Relaxed structures: P-3m1 La2O2Se(0001) on R-3m KLaO2(0001)

3 cells of La2O2Se(0001) on 4 of KLaO2(0001), with [01-10] along [1-210]; the film is strained by +5.0% and +5.0% in the plane and −4.0% along its normal. The learned potential PET-MAD placed the film on the substrate, for up to three pairs of terminations. DFT then relaxed up to 6 Å on each side of the interface, with the rest of the substrate held and the rest of the film rigid, and the same atoms of each slab alone.

The interface (12 K, 30 La, 42 O and 9 Se atoms), relaxed in r2SCAN+rVV10:
93
Lattice="-7.4066 0 0 3.7033 -6.4143 0 0 0 53.76" pbc="T T F"
K -2.017 -3.305 7.184
K -3.869 -0.098 7.184
O -0.113 -4.34 8.747
O -1.964 -1.133 8.747
O -3.646 -4.242 8.941
O -5.497 -1.035 8.941
La 1.856 -5.339 9.885
La 0.004 -2.132 9.885
La -1.868 -5.351 10.126
La -3.72 -2.144 10.126
O 1.79 -3.244 11.182
O -0.061 -0.036 11.182
O 0.042 -6.388 11.261
O -1.809 -3.181 11.261
K -3.703 -4.276 13.087
K 0 -4.276 13.087
K -5.555 -1.069 13.087
K -1.852 -1.069 13.087
O -1.852 -5.345 14.971
O 1.852 -5.345 14.971
O -3.703 -2.138 14.971
O 0 -2.138 14.971
La -1.852 -3.207 16.17
La 1.852 -3.207 16.17
La -3.703 0 16.17
La 0 0 16.17
O -3.703 -4.276 17.368
O 0 -4.276 17.368
O -5.555 -1.069 17.368
O -1.852 -1.069 17.368
K -1.852 -5.345 19.253
K 1.852 -5.345 19.253
K -3.703 -2.138 19.253
K 0 -2.138 19.253
O -1.903 -3.238 21.099
O -3.752 -0.034 21.099
O -3.632 -6.377 21.192
O -5.49 -3.173 21.184
La 0.014 -4.275 22.201
La -1.838 -1.063 22.216
La -3.718 -4.285 22.464
La -5.562 -1.081 22.481
O 1.782 -5.377 23.406
O -0.058 -2.185 23.419
O -1.732 -5.288 23.641
O -3.573 -2.067 23.626
K 0.173 -6.305 25.143
K -1.676 -3.154 25.092
O -1.061 -4.105 27.638
O 2.048 -5.909 27.72
O -4.787 -1.305 27.73
La -2.344 -5.911 28.199
La 1.136 -3.899 28.212
La -2.614 -1.437 28.379
Se -3.741 -3.77 30.22
Se -0.028 -1.619 30.22
Se -0.057 -5.861 30.347
La 2.445 -5.886 32.244
La -1.285 -3.734 32.244
La -4.99 -1.625 32.244
O -2.51 -5.887 32.847
O 1.193 -3.749 32.847
O -2.51 -1.611 32.847
O 2.426 -5.888 34.551
O -1.278 -3.75 34.551
O -4.981 -1.612 34.551
La -2.51 -5.888 35.152
La 1.193 -3.75 35.152
La -2.51 -1.612 35.152
Se -0.039 -5.889 37.134
Se -3.742 -3.751 37.134
Se -0.039 -1.613 37.134
La 2.429 -5.888 39.115
La -1.275 -3.75 39.115
La -4.978 -1.612 39.115
O -2.51 -5.887 39.716
O 1.193 -3.749 39.716
O -2.51 -1.611 39.716
O 2.426 -5.888 41.42
O -1.278 -3.75 41.42
O -4.981 -1.612 41.42
La -2.51 -5.888 42.021
La 1.193 -3.75 42.021
La -2.51 -1.612 42.021
Se -0.039 -5.886 44.023
Se -3.742 -3.748 44.023
Se -0.039 -1.61 44.023
La 2.425 -5.888 46.018
La -1.278 -3.75 46.018
La -4.982 -1.611 46.018
O -2.513 -5.887 46.513
O 1.19 -3.749 46.513
O -2.513 -1.611 46.513

The strained slab of P-3m1 La2O2Se(0001) alone (18 La, 18 O and 9 Se atoms), relaxed in r2SCAN+rVV10:
45
Lattice="-7.4066 0 0 3.7033 -6.4143 0 0 0 32" pbc="T T F"
O 2.092 -5.889 6.623
O -1.098 -4.049 6.621
O -4.803 -1.318 6.624
La -2.316 -5.889 7.187
La 1.106 -3.912 7.187
La -2.599 -1.448 7.186
Se -3.739 -3.751 9.144
Se -0.035 -1.613 9.144
Se -0.036 -5.889 9.246
La 2.455 -5.889 11.162
La -1.281 -3.731 11.162
La -4.984 -1.631 11.162
O -2.504 -5.888 11.762
O 1.2 -3.75 11.762
O -2.504 -1.612 11.762
O 2.432 -5.889 13.466
O -1.271 -3.751 13.466
O -4.974 -1.613 13.466
La -2.504 -5.888 14.067
La 1.199 -3.75 14.067
La -2.504 -1.612 14.067
Se -0.033 -5.89 16.049
Se -3.736 -3.752 16.049
Se -0.033 -1.614 16.049
La 2.435 -5.888 18.03
La -1.268 -3.75 18.03
La -4.972 -1.612 18.03
O -2.504 -5.888 18.631
O 1.2 -3.75 18.631
O -2.504 -1.612 18.631
O 2.432 -5.889 20.335
O -1.271 -3.751 20.335
O -4.974 -1.613 20.335
La -2.504 -5.888 20.936
La 1.199 -3.75 20.936
La -2.504 -1.612 20.936
Se -0.032 -5.887 22.939
Se -3.736 -3.749 22.939
Se -0.032 -1.611 22.939
La 2.431 -5.888 24.934
La -1.272 -3.75 24.934
La -4.975 -1.612 24.934
O -2.506 -5.888 25.429
O 1.197 -3.749 25.429
O -2.506 -1.611 25.429
